Relaxed structures: Fm-3m Pd(110) on P63/mmc AgAlO2(10-10)

3 cells of Pd(110) on 1 of AgAlO2(10-10), with [1-10] along [1-210]; the film is strained by +4.5% and +4.1% in the plane and −3.1% along its normal. The learned potential PET-MAD placed the film on the substrate, for up to three pairs of terminations. DFT then relaxed up to 6 Å on each side of the interface, with the rest of the substrate held and the rest of the film rigid, and the same atoms of each slab alone.

The interface (Ag16Al16O32Pd27), relaxed in r2SCAN+rVV10:
91
Lattice="2.8692 0 0 0 12.2236 0 0 0 44.8" pbc="T T F"
Ag 0.002 3.053 6.615
O 2.868 0.948 6.796
O 2.867 5.158 6.796
Al 1.434 0.211 7.633
Al 1.434 5.895 7.632
O 2.868 7.041 8.334
Ag 0.001 9.167 8.336
O 2.868 11.29 8.336
Ag 1.435 3.055 9.212
O 1.435 0.957 9.321
O 1.434 5.152 9.321
Al 0 6.134 10.085
Al 2.869 12.2 10.085
O 1.435 7.079 10.9
Ag 1.436 9.167 10.872
O 1.434 11.254 10.901
O 0 0.942 11.742
Ag 0.001 3.056 11.718
O 2.869 5.169 11.742
Al 1.435 0 12.563
Al 1.435 6.112 12.563
O 0 7.065 13.392
Ag 0 9.168 13.392
O 0 11.27 13.392
O 1.435 0.954 14.22
Ag 1.435 3.056 14.22
O 1.435 5.158 14.22
Al 0 0 15.048
Al 0 6.112 15.048
O 1.435 7.065 15.876
Ag 1.435 9.168 15.876
O 1.435 11.27 15.876
O 0 0.954 16.704
Ag 0 3.056 16.704
O 0 5.158 16.704
Al 1.435 0 17.533
Al 1.435 6.112 17.533
O 0 7.065 18.361
Ag 0 9.168 18.361
O 0 11.27 18.361
O 1.435 0.954 19.189
Ag 1.435 3.056 19.189
O 1.435 5.158 19.189
Al 0 0 20.018
Al 0 6.112 20.018
O 1.434 7.061 20.845
O 1.434 11.274 20.845
Ag 1.434 9.168 20.89
O 2.869 0.961 21.682
O 2.869 5.15 21.681
Ag 0 3.055 21.802
Al 1.434 0.019 22.474
Al 1.434 6.091 22.473
O 2.868 7.076 23.286
O 2.868 11.257 23.285
Ag 2.869 9.166 23.468
O 1.433 0.957 24.182
O 1.433 5.151 24.18
Ag 1.436 3.054 24.566
Al 2.867 6.199 24.896
Al 2.867 12.131 24.896
O 1.432 6.962 25.74
O 1.432 11.368 25.74
Ag 1.442 9.164 26.29
Pd 1.395 3.051 27.546
Pd 1.397 6.953 27.854
Pd 1.397 11.373 27.854
Pd 2.824 1.16 28.931
Pd 2.824 4.942 28.931
Pd 2.826 9.162 28.938
Pd 1.369 3.05 30.322
Pd 1.358 7.099 30.339
Pd 1.358 11.225 30.339
Pd 2.78 1.02 31.638
Pd 2.78 5.08 31.638
Pd 2.778 9.162 31.639
Pd 1.336 3.05 32.986
Pd 1.336 7.125 32.986
Pd 1.336 11.199 32.986
Pd 2.774 1.013 34.293
Pd 2.774 5.088 34.293
Pd 2.774 9.162 34.293
Pd 1.344 3.051 35.6
Pd 1.344 7.126 35.6
Pd 1.344 11.2 35.6
Pd 2.779 1.012 37.005
Pd 2.779 5.087 37.005
Pd 2.779 9.161 37.005
Pd 1.345 3.048 38.173
Pd 1.345 7.123 38.173
Pd 1.345 11.197 38.173

The strained slab of Fm-3m Pd(110) alone (Pd27), relaxed in r2SCAN+rVV10:
27
Lattice="2.8692 0 0 0 12.2236 0 0 0 24" pbc="T T F"
Pd 1.416 3.042 6.822
Pd 1.416 7.117 6.822
Pd 1.417 11.192 6.822
Pd 2.837 1.006 7.963
Pd 2.836 5.08 7.963
Pd 2.837 9.155 7.963
Pd 1.364 3.046 9.387
Pd 1.364 7.12 9.387
Pd 1.363 11.194 9.387
Pd 2.779 1.009 10.663
Pd 2.781 5.084 10.664
Pd 2.779 9.159 10.663
Pd 1.336 3.048 12.006
Pd 1.336 7.123 12.006
Pd 1.336 11.197 12.006
Pd 2.774 1.011 13.314
Pd 2.774 5.086 13.314
Pd 2.774 9.161 13.314
Pd 1.344 3.049 14.62
Pd 1.344 7.124 14.62
Pd 1.344 11.198 14.62
Pd 2.779 1.01 16.026
Pd 2.779 5.085 16.026
Pd 2.779 9.159 16.026
Pd 1.345 3.046 17.193
Pd 1.345 7.121 17.193
Pd 1.345 11.195 17.193
